Relaxed structures from a DFT study of Au on Si's site next to Te on Si's site in Si (Fd-3m)

They can include metastable forms and reference structures, such as a clean host or a free molecule. Learned potentials proposed many of the starting structures, and made any amorphous part.

A periodic cell (AuSi214Te, net moment 1 μB), relaxed in HSE06:
216
Lattice="16.3327 0 0 0 0 16.3327 0 -16.3327 0" pbc="T T T"
Si 11.569 -15.653 0.682
Si 0.683 -15.642 0.674
Si 6.131 -15.649 0.683
Si 3.406 -12.924 0.683
Si 8.849 -12.93 0.682
Si 14.288 -12.922 0.677
Si 0.68 -10.212 0.676
Si 6.124 -10.206 0.682
Si 11.566 -10.211 0.686
Si 3.402 -7.486 0.682
Si 8.844 -7.489 0.686
Si 14.286 -7.493 0.676
Si 0.68 -4.766 0.68
Si 6.133 -4.767 0.677
Si 11.562 -4.769 0.676
Si 3.413 -2.039 0.674
Si 8.842 -2.042 0.676
Si 14.289 -2.042 0.68
Si 4.768 -14.286 2.041
Si 10.21 -14.292 2.043
Si 15.653 -14.273 2.024
Si 2.044 -11.562 2.042
Si 7.487 -11.568 2.041
Si 12.928 -11.57 2.046
Si 15.648 -8.862 2.027
Si 4.763 -8.845 2.043
Si 10.207 -8.848 2.046
Si 2.04 -6.127 2.041
Si 7.485 -6.127 2.046
Si 12.926 -6.129 2.033
Si 4.781 -3.401 2.024
Si 10.193 -3.407 2.027
Si 15.649 -3.405 2.036
Si 2.048 -0.674 2.025
Si 7.493 -0.678 2.042
Si 12.928 -0.682 2.041
Si 8.854 -15.653 3.406
Si 3.405 -15.65 3.395
Si 14.295 -15.627 3.373
Si 0.678 -12.92 3.396
Si 6.128 -12.927 3.403
Si 11.569 -12.933 3.406
Si 3.402 -10.201 3.406
Si 8.846 -10.208 3.405
Si 14.286 -10.205 3.405
Si 0.671 -7.505 3.379
Si 6.122 -7.486 3.406
Si 11.569 -7.486 3.405
Si 3.428 -4.76 3.373
Si 8.849 -4.769 3.405
Si 14.284 -4.771 3.389
Si 11.549 -2.051 3.379
Si 0.689 -2.033 3.376
Si 6.135 -2.044 3.396
Si 15.652 -6.145 4.728
Si 2.058 -3.408 4.71
Si 12.91 -3.403 4.728
Si 15.647 -0.664 4.71
Si 2.05 -14.276 4.751
Si 7.493 -14.288 4.76
Si 12.932 -14.297 4.762
Si 4.767 -11.562 4.76
Si 10.209 -11.57 4.763
Si 15.652 -11.564 4.764
Si 2.037 -8.839 4.762
Si 7.485 -8.845 4.763
Si 12.933 -8.839 4.772
Si 4.758 -6.123 4.762
Si 10.216 -6.121 4.772
Si 7.491 -3.403 4.764
Si 4.779 -0.672 4.751
Si 10.216 -0.685 4.762
Si 0.682 -4.756 6.004
Si 14.298 -2.04 6.004
Si 11.582 -15.664 6.13
Si 0.659 -15.63 6.089
Si 6.136 -15.649 6.123
Si 3.406 -12.919 6.123
Si 8.85 -12.93 6.125
Si 14.287 -12.927 6.12
Si 0.676 -10.199 6.125
Si 6.125 -10.204 6.125
Si 11.566 -10.207 6.123
Si 3.39 -7.473 6.13
Si 8.848 -7.489 6.123
Si 14.284 -7.467 6.133
Si 6.127 -4.767 6.12
Si 11.588 -4.771 6.133
Si 3.425 -2.063 6.089
Si 8.856 -2.046 6.125
Si 1.99 -6.093 7.449
Au 15.413 -3.641 7.356
Si 12.962 -0.732 7.449
Si 2.186 -0.536 7.388
Si 4.796 -14.259 7.477
Si 10.213 -14.296 7.48
Si 15.657 -14.279 7.486
Si 2.043 -11.558 7.482
Si 7.485 -11.569 7.481
Si 12.929 -11.566 7.485
Si 10.18 -8.874 7.488
Si 4.759 -8.842 7.48
Si 15.644 -8.838 7.482
Si 12.89 -6.165 7.526
Si 7.488 -6.126 7.485
Si 4.775 -3.398 7.486
Si 10.217 -3.411 7.482
Si 7.496 -0.679 7.482
Si 8.856 -15.654 8.846
Si 14.269 -15.645 8.815
Si 0.68 -12.915 8.845
Si 11.565 -12.928 8.842
Si 3.4 -10.199 8.846
Si 8.832 -10.223 8.848
Si 14.286 -10.202 8.846
Si 0.661 -7.464 8.842
Si 6.126 -7.49 8.842
Si 11.529 -7.526 8.844
Si 3.409 -4.786 8.815
Si 8.853 -4.768 8.846
Si 11.59 -2.061 8.842
Si 6.139 -2.042 8.845
Si 3.46 -15.595 8.869
Si 6.139 -12.915 8.851
Si 14.19 -4.865 8.947
Te 0.704 -2.018 8.865
Si 2.043 -14.268 10.209
Si 7.494 -14.29 10.205
Si 12.923 -14.289 10.206
Si 4.764 -11.561 10.205
Si 10.204 -11.572 10.209
Si 15.648 -11.561 10.207
Si 7.482 -8.85 10.209
Si 12.921 -8.851 10.213
Si 2.03 -8.833 10.194
Si 15.608 -6.168 10.242
Si 4.766 -6.131 10.206
Si 10.204 -6.134 10.213
Si 7.494 -3.407 10.207
Si 12.887 -3.446 10.242
Si 4.786 -0.679 10.209
Si 10.222 -0.692 10.194
Si 2.179 -3.498 10.356
Si 15.557 -0.543 10.356
Si 11.567 -15.657 11.565
Si 0.706 -15.597 11.627
Si 6.136 -15.646 11.574
Si 3.409 -12.919 11.574
Si 8.848 -12.932 11.572
Si 14.29 -12.927 11.565
Si 0.678 -10.2 11.566
Si 6.123 -10.206 11.572
Si 11.565 -10.213 11.57
Si 3.397 -7.488 11.565
Si 8.841 -7.489 11.57
Si 14.286 -7.523 11.609
Si 0.646 -4.798 11.591
Si 6.127 -4.765 11.565
Si 11.531 -4.769 11.609
Si 14.257 -2.076 11.591
Si 3.458 -2.016 11.627
Si 8.855 -2.043 11.566
Si 4.768 -14.286 12.929
Si 10.209 -14.294 12.93
Si 2.041 -11.559 12.927
Si 7.486 -11.568 12.931
Si 12.925 -11.574 12.931
Si 10.205 -8.85 12.93
Si 4.761 -8.846 12.929
Si 2.044 -6.134 12.941
Si 7.481 -6.13 12.931
Si 12.92 -6.135 12.938
Si 15.653 -3.402 12.949
Si 7.496 -0.681 12.927
Si 12.92 -0.678 12.941
Si 15.645 -14.259 12.961
Si 15.646 -8.873 12.955
Si 4.795 -3.41 12.961
Si 10.182 -3.409 12.955
Si 2.045 -0.677 12.956
Si 8.85 -15.652 14.292
Si 3.413 -15.641 14.3
Si 14.289 -15.65 14.298
Si 0.685 -12.909 14.303
Si 6.127 -12.927 14.293
Si 11.567 -12.933 14.292
Si 3.403 -10.205 14.292
Si 8.846 -10.209 14.293
Si 14.286 -10.225 14.303
Si 0.675 -7.495 14.298
Si 6.121 -7.487 14.292
Si 11.562 -7.493 14.297
Si 3.405 -4.766 14.298
Si 8.83 -4.769 14.303
Si 14.283 -4.772 14.296
Si 0.68 -2.042 14.306
Si 6.146 -2.037 14.303
Si 11.559 -2.047 14.298
Si 2.045 -14.281 15.652
Si 7.489 -14.29 15.652
Si 12.927 -14.289 15.656
Si 4.765 -11.566 15.652
Si 10.208 -11.57 15.653
Si 15.649 -11.568 15.66
Si 12.924 -8.855 15.653
Si 2.043 -8.848 15.656
Si 7.485 -8.847 15.653
Si 4.765 -6.128 15.656
Si 10.2 -6.13 15.653
Si 15.65 -6.128 15.654
Si 2.046 -3.405 15.658
Si 7.487 -3.405 15.66
Si 12.926 -3.404 15.654
Si 4.774 -0.677 15.652
Si 10.207 -0.679 15.656
Si 15.65 -0.676 15.658

A periodic cell (AuSi214Te, charge +1, net moment 2 μB), relaxed in HSE06:
216
Lattice="16.3327 0 0 0 0 16.3327 0 -16.3327 0" pbc="T T T"
Si 11.569 -15.651 0.682
Si 0.681 -15.649 0.683
Si 6.128 -15.648 0.685
Si 3.407 -12.926 0.685
Si 8.848 -12.929 0.682
Si 14.289 -12.927 0.678
Si 0.682 -10.213 0.675
Si 6.126 -10.207 0.682
Si 11.567 -10.209 0.68
Si 3.403 -7.486 0.682
Si 8.846 -7.488 0.68
Si 14.287 -7.491 0.676
Si 0.679 -4.767 0.681
Si 6.127 -4.766 0.678
Si 11.564 -4.768 0.676
Si 3.405 -2.041 0.683
Si 8.842 -2.04 0.675
Si 14.288 -2.043 0.681
Si 4.766 -14.289 2.043
Si 10.208 -14.292 2.042
Si 15.652 -14.285 2.035
Si 2.043 -11.566 2.041
Si 7.486 -11.569 2.041
Si 12.926 -11.572 2.039
Si 15.646 -8.865 2.023
Si 4.763 -8.847 2.042
Si 10.206 -8.849 2.04
Si 2.039 -6.128 2.041
Si 7.483 -6.128 2.039
Si 12.925 -6.13 2.034
Si 4.77 -3.403 2.035
Si 10.189 -3.409 2.023
Si 15.647 -3.408 2.038
Si 2.04 -0.682 2.041
Si 7.489 -0.679 2.041
Si 12.927 -0.683 2.041
Si 3.402 -15.653 3.399
Si 8.848 -15.651 3.403
Si 14.288 -15.643 3.392
Si 0.677 -12.924 3.397
Si 6.126 -12.929 3.403
Si 11.567 -12.932 3.401
Si 3.403 -10.207 3.403
Si 8.846 -10.209 3.401
Si 14.287 -10.213 3.397
Si 0.677 -7.517 3.372
Si 6.123 -7.488 3.401
Si 11.566 -7.489 3.4
Si 3.412 -4.767 3.392
Si 8.842 -4.768 3.397
Si 14.283 -4.771 3.391
Si 0.676 -2.046 3.395
Si 6.131 -2.045 3.397
Si 11.538 -2.045 3.372
Si 15.64 -6.17 4.718
Si 2.035 -3.412 4.748
Si 12.884 -3.415 4.718
Si 15.643 -0.688 4.748
Si 2.048 -14.279 4.753
Si 7.488 -14.29 4.761
Si 12.929 -14.292 4.763
Si 4.765 -11.567 4.761
Si 10.206 -11.572 4.76
Si 15.651 -11.567 4.761
Si 12.925 -8.855 4.758
Si 2.039 -8.848 4.761
Si 7.483 -8.849 4.76
Si 4.762 -6.126 4.763
Si 10.2 -6.13 4.758
Si 7.488 -3.404 4.761
Si 4.775 -0.674 4.753
Si 10.207 -0.683 4.761
Si 0.706 -4.86 6.029
Si 14.195 -2.016 6.029
Si 0.656 -15.629 6.1
Si 6.132 -15.65 6.125
Si 11.558 -15.643 6.122
Si 3.405 -12.923 6.125
Si 8.844 -12.927 6.123
Si 14.286 -12.926 6.12
Si 0.679 -10.207 6.122
Si 6.127 -10.21 6.123
Si 11.564 -10.213 6.12
Si 3.412 -7.496 6.122
Si 8.842 -7.491 6.12
Si 14.283 -7.497 6.117
Si 6.129 -4.768 6.12
Si 11.557 -4.771 6.117
Si 3.425 -2.066 6.1
Si 8.848 -2.043 6.122
Au 15.49 -3.565 7.323
Si 2.204 -0.518 7.386
Si 4.802 -14.253 7.479
Si 10.202 -14.285 7.485
Si 15.656 -14.272 7.49
Si 2.045 -11.561 7.483
Si 7.492 -11.563 7.483
Si 12.928 -11.567 7.485
Si 4.77 -8.853 7.485
Si 10.189 -8.865 7.48
Si 15.647 -8.851 7.48
Si 12.884 -6.171 7.474
Si 2.035 -6.14 7.476
Si 7.488 -6.127 7.485
Si 4.783 -3.399 7.49
Si 10.204 -3.408 7.48
Si 7.494 -0.677 7.483
Si 12.914 -0.688 7.476
Si 8.85 -15.649 8.848
Si 14.267 -15.629 8.822
Si 0.683 -12.913 8.849
Si 11.563 -12.924 8.844
Si 3.405 -10.205 8.848
Si 8.842 -10.213 8.848
Si 14.288 -10.207 8.846
Si 0.676 -7.493 8.843
Si 6.131 -7.492 8.844
Si 11.538 -7.517 8.844
Si 3.425 -4.788 8.822
Si 8.848 -4.767 8.846
Si 6.142 -2.04 8.849
Si 11.561 -2.046 8.843
Si 3.47 -15.584 8.878
Si 6.145 -12.909 8.854
Si 14.195 -4.86 8.872
Te 0.741 -1.981 8.907
Si 2.047 -14.262 10.214
Si 7.495 -14.285 10.21
Si 12.919 -14.28 10.214
Si 4.769 -11.56 10.21
Si 10.207 -11.566 10.21
Si 15.65 -11.561 10.211
Si 2.04 -8.847 10.207
Si 7.489 -8.847 10.21
Si 12.927 -8.848 10.205
Si 4.775 -6.135 10.214
Si 10.207 -6.128 10.205
Si 15.642 -6.14 10.201
Si 7.494 -3.405 10.211
Si 12.914 -3.412 10.201
Si 4.793 -0.675 10.214
Si 10.208 -0.682 10.207
Si 2.204 -3.502 10.37
Si 15.553 -0.518 10.37
Si 11.565 -15.653 11.568
Si 0.712 -15.585 11.637
Si 6.139 -15.641 11.58
Si 3.413 -12.916 11.58
Si 8.851 -12.926 11.573
Si 14.291 -12.923 11.572
Si 0.682 -10.205 11.572
Si 6.128 -10.203 11.573
Si 11.569 -10.207 11.57
Si 3.402 -7.49 11.568
Si 8.848 -7.486 11.57
Si 14.288 -7.497 11.578
Si 0.656 -4.788 11.592
Si 6.132 -4.764 11.572
Si 11.558 -4.767 11.578
Si 14.267 -2.066 11.592
Si 3.47 -2.01 11.637
Si 8.85 -2.041 11.572
Si 4.769 -14.286 12.935
Si 10.21 -14.289 12.933
Si 2.044 -11.56 12.936
Si 7.488 -11.567 12.932
Si 12.927 -11.567 12.932
Si 15.652 -8.853 12.937
Si 4.766 -8.845 12.933
Si 10.208 -8.847 12.929
Si 2.048 -6.135 12.942
Si 7.488 -6.128 12.932
Si 12.929 -6.126 12.929
Si 10.202 -3.403 12.937
Si 15.656 -3.399 12.949
Si 7.495 -0.678 12.936
Si 12.92 -0.674 12.942
Si 15.646 -14.253 12.968
Si 4.802 -3.409 12.968
Si 2.047 -0.675 12.96
Si 3.413 -15.641 14.306
Si 8.852 -15.648 14.295
Si 14.291 -15.65 14.298
Si 0.688 -12.909 14.312
Si 6.129 -12.926 14.295
Si 11.57 -12.929 14.292
Si 3.407 -10.203 14.295
Si 8.848 -10.207 14.292
Si 14.289 -10.21 14.294
Si 0.678 -7.492 14.297
Si 6.126 -7.485 14.292
Si 11.567 -7.488 14.289
Si 3.405 -4.763 14.298
Si 8.844 -4.766 14.294
Si 14.286 -4.768 14.295
Si 0.683 -2.039 14.308
Si 6.145 -2.034 14.312
Si 11.563 -2.045 14.297
Si 12.926 -8.849 15.649
Si 10.206 -6.128 15.649
Si 2.044 -14.285 15.661
Si 7.488 -14.289 15.655
Si 12.927 -14.29 15.655
Si 4.766 -11.567 15.655
Si 10.207 -11.569 15.652
Si 15.649 -11.563 15.658
Si 2.043 -8.847 15.655
Si 7.486 -8.847 15.652
Si 4.765 -6.128 15.655
Si 15.651 -6.127 15.654
Si 2.045 -3.405 15.66
Si 7.492 -3.406 15.658
Si 12.928 -3.404 15.654
Si 4.769 -0.678 15.661
Si 10.208 -0.679 15.655
Si 15.65 -0.677 15.66

A periodic cell (AuSi214Te, charge -1), relaxed in HSE06:
216
Lattice="16.3327 0 0 0 0 16.3327 0 -16.3327 0" pbc="T T T"
Si 0.685 -15.652 0.689
Si 6.127 -15.65 0.682
Si 11.57 -15.654 0.684
Si 3.407 -12.928 0.682
Si 8.847 -12.93 0.681
Si 14.293 -12.93 0.684
Si 0.684 -10.208 0.68
Si 6.125 -10.207 0.681
Si 11.569 -10.208 0.681
Si 3.404 -7.484 0.683
Si 8.846 -7.486 0.681
Si 14.29 -7.488 0.682
Si 0.681 -4.764 0.685
Si 6.124 -4.765 0.683
Si 11.567 -4.768 0.682
Si 3.404 -2.042 0.685
Si 8.847 -2.045 0.681
Si 14.291 -2.046 0.689
Si 4.764 -14.292 2.042
Si 10.209 -14.291 2.042
Si 15.653 -14.29 2.046
Si 2.045 -11.558 2.032
Si 7.485 -11.569 2.042
Si 12.93 -11.569 2.042
Si 15.653 -8.857 2.031
Si 4.765 -8.845 2.043
Si 10.208 -8.846 2.042
Si 2.045 -6.125 2.046
Si 7.484 -6.126 2.043
Si 12.931 -6.125 2.042
Si 4.764 -3.406 2.046
Si 10.197 -3.406 2.032
Si 7.496 -0.681 2.031
Si 12.93 -0.681 2.046
Si 15.655 -3.404 2.05
Si 2.044 -0.683 2.05
Si 3.408 -15.65 3.406
Si 8.845 -15.65 3.4
Si 14.303 -15.664 3.411
Si 0.687 -12.91 3.382
Si 6.124 -12.93 3.403
Si 11.571 -12.931 3.402
Si 3.404 -10.205 3.404
Si 8.846 -10.207 3.403
Si 14.29 -10.206 3.4
Si 0.679 -7.505 3.383
Si 6.121 -7.482 3.406
Si 11.569 -7.485 3.403
Si 3.393 -4.753 3.415
Si 8.844 -4.765 3.404
Si 14.289 -4.769 3.406
Si 0.684 -2.045 3.414
Si 6.144 -2.039 3.384
Si 11.55 -2.047 3.382
Si 2.037 -14.264 4.737
Si 15.663 -6.149 4.739
Si 12.903 -3.397 4.737
Si 4.788 -0.692 4.739
Si 7.485 -14.292 4.763
Si 12.935 -14.295 4.759
Si 4.764 -11.567 4.763
Si 10.209 -11.57 4.761
Si 15.657 -11.562 4.756
Si 2.045 -8.842 4.763
Si 7.484 -8.845 4.763
Si 12.931 -8.846 4.763
Si 4.759 -6.12 4.768
Si 10.206 -6.125 4.763
Si 2.038 -3.398 4.79
Si 7.482 -3.406 4.763
Si 10.202 -0.685 4.756
Si 15.659 -0.687 4.782
Si 6.122 -15.65 6.119
Si 11.562 -15.652 6.116
Si 0.729 -15.646 6.097
Si 3.408 -12.931 6.12
Si 8.845 -12.928 6.12
Si 14.291 -12.922 6.116
Si 0.681 -10.203 6.124
Si 6.124 -10.205 6.123
Si 11.567 -10.206 6.12
Si 3.393 -7.473 6.135
Si 8.844 -7.484 6.123
Si 14.289 -7.483 6.119
Si 0.644 -4.781 6.107
Si 6.112 -4.753 6.135
Si 11.57 -4.768 6.12
Si 14.285 -2.09 6.097
Si 3.42 -2.005 6.107
Si 8.842 -2.042 6.124
Si 15.687 -14.28 7.449
Si 15.605 -3.453 7.434
Si 12.919 -0.715 7.449
Si 2.093 -0.633 7.435
Si 4.79 -14.264 7.491
Si 10.202 -14.292 7.482
Si 2.048 -11.566 7.48
Si 7.495 -11.558 7.482
Si 12.931 -11.563 7.482
Si 10.197 -8.856 7.482
Si 4.764 -8.842 7.482
Si 15.655 -8.838 7.484
Si 12.903 -6.151 7.491
Si 2.038 -6.098 7.49
Si 7.481 -6.125 7.482
Si 4.737 -3.398 7.49
Si 10.205 -3.408 7.48
Si 7.477 -0.683 7.484
Au 0.895 -2.256 8.631
Si 8.839 -15.652 8.842
Si 3.43 -15.646 8.798
Si 14.165 -15.525 8.753
Si 0.681 -12.921 8.847
Si 6.145 -12.91 8.841
Si 11.543 -12.904 8.838
Si 3.404 -10.203 8.846
Si 8.847 -10.208 8.843
Si 14.291 -10.2 8.842
Si 0.684 -7.474 8.843
Si 6.144 -7.505 8.849
Si 11.55 -7.506 8.841
Si 8.842 -4.764 8.846
Si 14.285 -4.791 8.798
Si 6.113 -2.045 8.843
Si 11.56 -2.042 8.847
Si 3.421 -4.781 8.883
Si 2.079 -14.28 10.173
Si 7.482 -14.29 10.207
Si 12.883 -14.244 10.224
Si 4.772 -11.562 10.203
Si 10.196 -11.557 10.21
Si 15.656 -11.557 10.204
Si 7.496 -8.857 10.207
Si 2.044 -8.838 10.205
Si 12.93 -8.842 10.207
Si 4.788 -6.149 10.197
Si 10.202 -6.132 10.203
Si 15.659 -6.105 10.201
Si 7.477 -3.404 10.205
Si 12.919 -3.439 10.173
Si 4.745 -0.687 10.201
Si 10.196 -0.684 10.204
Te 15.665 -0.693 10.195
Si 2.093 -3.453 10.255
Si 6.116 -15.664 11.557
Si 11.551 -15.654 11.567
Si 3.411 -12.922 11.569
Si 8.843 -12.93 11.567
Si 14.293 -12.912 11.567
Si 0.685 -10.2 11.569
Si 6.127 -10.206 11.57
Si 11.57 -10.204 11.567
Si 3.408 -7.483 11.571
Si 8.845 -7.488 11.57
Si 14.303 -7.477 11.557
Si 0.73 -4.79 11.575
Si 6.122 -4.769 11.571
Si 11.562 -4.772 11.569
Si 3.431 -2.09 11.575
Si 8.839 -2.046 11.569
Si 0.774 -15.525 11.695
Si 14.164 -2.135 11.696
Si 4.768 -14.295 12.925
Si 10.202 -14.287 12.934
Si 2.045 -11.563 12.929
Si 7.485 -11.569 12.93
Si 12.926 -11.563 12.934
Si 4.764 -8.846 12.929
Si 10.209 -8.846 12.93
Si 15.653 -8.842 12.93
Si 7.485 -6.125 12.929
Si 12.935 -6.129 12.925
Si 10.202 -3.406 12.929
Si 15.687 -3.439 12.94
Si 2.079 -0.715 12.941
Si 7.482 -0.681 12.93
Si 15.636 -14.244 12.977
Si 2.036 -6.151 12.957
Si 4.79 -3.397 12.957
Si 12.883 -0.664 12.977
Si 3.411 -15.652 14.298
Si 8.843 -15.654 14.291
Si 14.293 -15.654 14.309
Si 0.689 -12.904 14.317
Si 6.125 -12.931 14.289
Si 11.569 -12.929 14.291
Si 3.407 -10.206 14.293
Si 8.847 -10.208 14.291
Si 14.293 -10.204 14.29
Si 0.687 -7.506 14.31
Si 6.124 -7.485 14.291
Si 11.571 -7.486 14.289
Si 3.408 -4.768 14.29
Si 8.845 -4.768 14.293
Si 14.291 -4.772 14.298
Si 11.543 -2.05 14.317
Si 0.681 -2.042 14.3
Si 6.145 -2.047 14.31
Si 2.045 -14.292 15.658
Si 7.485 -14.291 15.651
Si 12.926 -14.287 15.658
Si 4.766 -11.57 15.651
Si 10.207 -11.568 15.653
Si 15.65 -11.557 15.664
Si 2.045 -8.855 15.663
Si 7.485 -8.846 15.652
Si 12.93 -8.846 15.652
Si 4.764 -6.125 15.654
Si 10.209 -6.127 15.651
Si 15.657 -6.132 15.658
Si 2.048 -3.408 15.655
Si 7.495 -3.406 15.663
Si 12.931 -3.406 15.658
Si 4.772 -0.685 15.658
Si 10.196 -0.678 15.664
Si 15.656 -0.684 15.664

A periodic cell (AuSi214Te, net moment 1 μB), relaxed in HSE06:
216
Lattice="16.3327 0 0 0 0 16.3327 0 -16.3327 0" pbc="T T T"
Si 11.574 -15.652 0.689
Si 0.684 -15.644 0.68
Si 6.131 -15.649 0.684
Si 3.408 -12.926 0.683
Si 8.85 -12.93 0.684
Si 14.292 -12.927 0.687
Si 0.682 -10.218 0.669
Si 6.127 -10.206 0.681
Si 11.57 -10.211 0.685
Si 3.404 -7.488 0.676
Si 8.85 -7.489 0.683
Si 14.289 -7.492 0.678
Si 0.682 -4.767 0.682
Si 6.139 -4.768 0.666
Si 11.567 -4.768 0.679
Si 3.409 -2.039 0.679
Si 8.847 -2.042 0.68
Si 14.292 -2.043 0.685
Si 4.768 -14.288 2.042
Si 10.213 -14.29 2.046
Si 15.652 -14.289 2.042
Si 2.045 -11.566 2.04
Si 7.489 -11.568 2.042
Si 12.931 -11.569 2.049
Si 15.653 -8.869 2.019
Si 4.764 -8.847 2.04
Si 10.212 -8.848 2.045
Si 2.047 -6.13 2.036
Si 7.487 -6.128 2.039
Si 12.932 -6.126 2.039
Si 4.795 -3.402 2.011
Si 10.199 -3.407 2.032
Si 15.652 -3.407 2.042
Si 2.041 -0.677 2.035
Si 7.495 -0.676 2.043
Si 12.932 -0.685 2.049
Si 3.404 -15.651 3.397
Si 8.856 -15.652 3.407
Si 14.301 -15.656 3.405
Si 0.678 -12.922 3.399
Si 6.129 -12.929 3.403
Si 11.575 -12.935 3.408
Si 3.404 -10.206 3.402
Si 8.852 -10.211 3.403
Si 14.29 -10.202 3.405
Si 0.677 -7.517 3.366
Si 6.129 -7.49 3.4
Si 11.572 -7.485 3.405
Si 3.452 -4.766 3.353
Si 8.846 -4.768 3.401
Si 14.295 -4.775 3.4
Si 11.556 -2.052 3.389
Si 0.69 -2.044 3.392
Si 6.137 -2.043 3.394
Si 15.681 -6.151 4.719
Si 2.097 -3.418 4.686
Si 12.908 -3.416 4.741
Si 2.046 -14.282 4.755
Si 7.496 -14.286 4.761
Si 12.935 -14.301 4.768
Si 4.767 -11.568 4.76
Si 10.216 -11.569 4.764
Si 15.653 -11.563 4.765
Si 7.488 -8.851 4.761
Si 2.043 -8.843 4.757
Si 12.941 -8.831 4.774
Si 4.769 -6.128 4.756
Si 10.206 -6.126 4.765
Si 7.491 -3.402 4.762
Si 4.782 -0.67 4.752
Si 10.216 -0.685 4.765
Si 15.639 -0.715 4.765
Si 0.751 -4.781 5.97
Si 11.572 -15.656 6.134
Si 0.657 -15.639 6.097
Si 6.137 -15.645 6.123
Si 3.403 -12.922 6.124
Si 8.854 -12.927 6.125
Si 14.29 -12.927 6.123
Si 0.678 -10.196 6.123
Si 6.131 -10.214 6.122
Si 11.572 -10.202 6.123
Si 3.413 -7.49 6.123
Si 8.845 -7.492 6.122
Si 14.296 -7.453 6.129
Si 6.13 -4.769 6.118
Si 11.567 -4.775 6.128
Si 3.432 -2.065 6.087
Si 14.254 -2.074 6.085
Si 8.852 -2.043 6.125
Au 15.495 -3.704 7.329
Si 2.024 -6.111 7.432
Si 2.191 -0.54 7.39
Si 4.795 -14.257 7.478
Si 10.209 -14.289 7.485
Si 15.656 -14.28 7.489
Si 2.041 -11.557 7.482
Si 7.491 -11.57 7.482
Si 12.932 -11.563 7.486
Si 4.771 -8.853 7.478
Si 10.186 -8.869 7.486
Si 15.646 -8.832 7.48
Si 12.886 -6.151 7.515
Si 7.488 -6.127 7.485
Si 4.781 -3.398 7.485
Si 10.209 -3.407 7.485
Si 7.495 -0.675 7.483
Si 12.933 -0.715 7.472
Si 8.847 -15.644 8.849
Si 14.264 -15.639 8.823
Si 0.68 -12.914 8.846
Si 11.566 -12.923 8.844
Si 3.397 -10.193 8.845
Si 8.836 -10.218 8.848
Si 14.29 -10.196 8.844
Si 6.128 -7.491 8.841
Si 11.533 -7.517 8.843
Si 0.662 -7.446 8.828
Si 3.414 -4.788 8.809
Si 8.849 -4.767 8.848
Si 6.141 -2.039 8.846
Si 3.462 -15.595 8.87
Si 6.136 -12.909 8.852
Si 14.137 -4.782 8.917
Te 0.7 -2.018 8.866
Si 11.56 -2.045 8.856
Si 2.043 -14.268 10.209
Si 7.489 -14.281 10.209
Si 12.922 -14.282 10.212
Si 4.759 -11.555 10.205
Si 10.207 -11.566 10.21
Si 15.649 -11.557 10.207
Si 2.023 -8.82 10.189
Si 7.484 -8.849 10.209
Si 12.924 -8.843 10.209
Si 4.768 -6.13 10.205
Si 10.203 -6.13 10.212
Si 15.599 -6.112 10.191
Si 7.492 -3.404 10.21
Si 4.79 -0.676 10.211
Si 10.202 -0.678 10.207
Si 12.853 -3.418 10.263
Si 2.184 -3.495 10.35
Si 15.557 -0.54 10.356
Si 11.564 -15.651 11.57
Si 0.705 -15.595 11.627
Si 6.135 -15.641 11.577
Si 3.408 -12.916 11.573
Si 8.849 -12.926 11.573
Si 14.291 -12.922 11.568
Si 0.679 -10.193 11.562
Si 6.123 -10.204 11.57
Si 11.569 -10.206 11.57
Si 3.396 -7.484 11.562
Si 8.843 -7.488 11.57
Si 14.29 -7.491 11.579
Si 0.643 -4.788 11.58
Si 6.128 -4.764 11.567
Si 11.52 -4.766 11.618
Si 14.254 -2.066 11.598
Si 3.46 -2.014 11.625
Si 8.846 -2.039 11.575
Si 4.766 -14.283 12.931
Si 10.209 -14.288 12.934
Si 2.039 -11.555 12.925
Si 7.486 -11.565 12.931
Si 12.926 -11.568 12.932
Si 15.645 -8.853 12.937
Si 4.761 -8.843 12.926
Si 10.207 -8.847 12.93
Si 2.04 -6.13 12.934
Si 7.484 -6.127 12.931
Si 12.923 -6.128 12.934
Si 15.652 -3.398 12.947
Si 7.491 -0.676 12.935
Si 12.918 -0.67 12.948
Si 15.645 -14.257 12.961
Si 4.795 -3.408 12.961
Si 10.178 -3.402 12.961
Si 2.045 -0.676 12.955
Si 3.412 -15.641 14.301
Si 8.851 -15.65 14.296
Si 14.29 -15.645 14.303
Si 0.686 -12.909 14.302
Si 6.128 -12.926 14.294
Si 11.57 -12.929 14.295
Si 3.404 -10.204 14.289
Si 8.848 -10.206 14.293
Si 14.289 -10.214 14.297
Si 0.675 -7.491 14.293
Si 6.123 -7.487 14.288
Si 11.567 -7.49 14.295
Si 3.401 -4.764 14.294
Si 8.833 -4.768 14.305
Si 14.285 -4.769 14.296
Si 0.68 -2.039 14.306
Si 6.143 -2.035 14.308
Si 11.561 -2.043 14.302
Si 2.043 -8.849 15.65
Si 4.765 -6.127 15.65
Si 2.043 -14.281 15.654
Si 7.489 -14.288 15.655
Si 12.928 -14.286 15.662
Si 4.765 -11.565 15.652
Si 10.209 -11.568 15.655
Si 15.649 -11.57 15.656
Si 12.927 -8.851 15.653
Si 7.486 -8.845 15.652
Si 10.206 -6.128 15.653
Si 15.652 -6.127 15.654
Si 2.045 -3.404 15.658
Si 7.493 -3.403 15.659
Si 12.929 -3.402 15.657
Si 4.769 -0.676 15.657
Si 10.21 -0.676 15.661
Si 15.65 -0.675 15.661
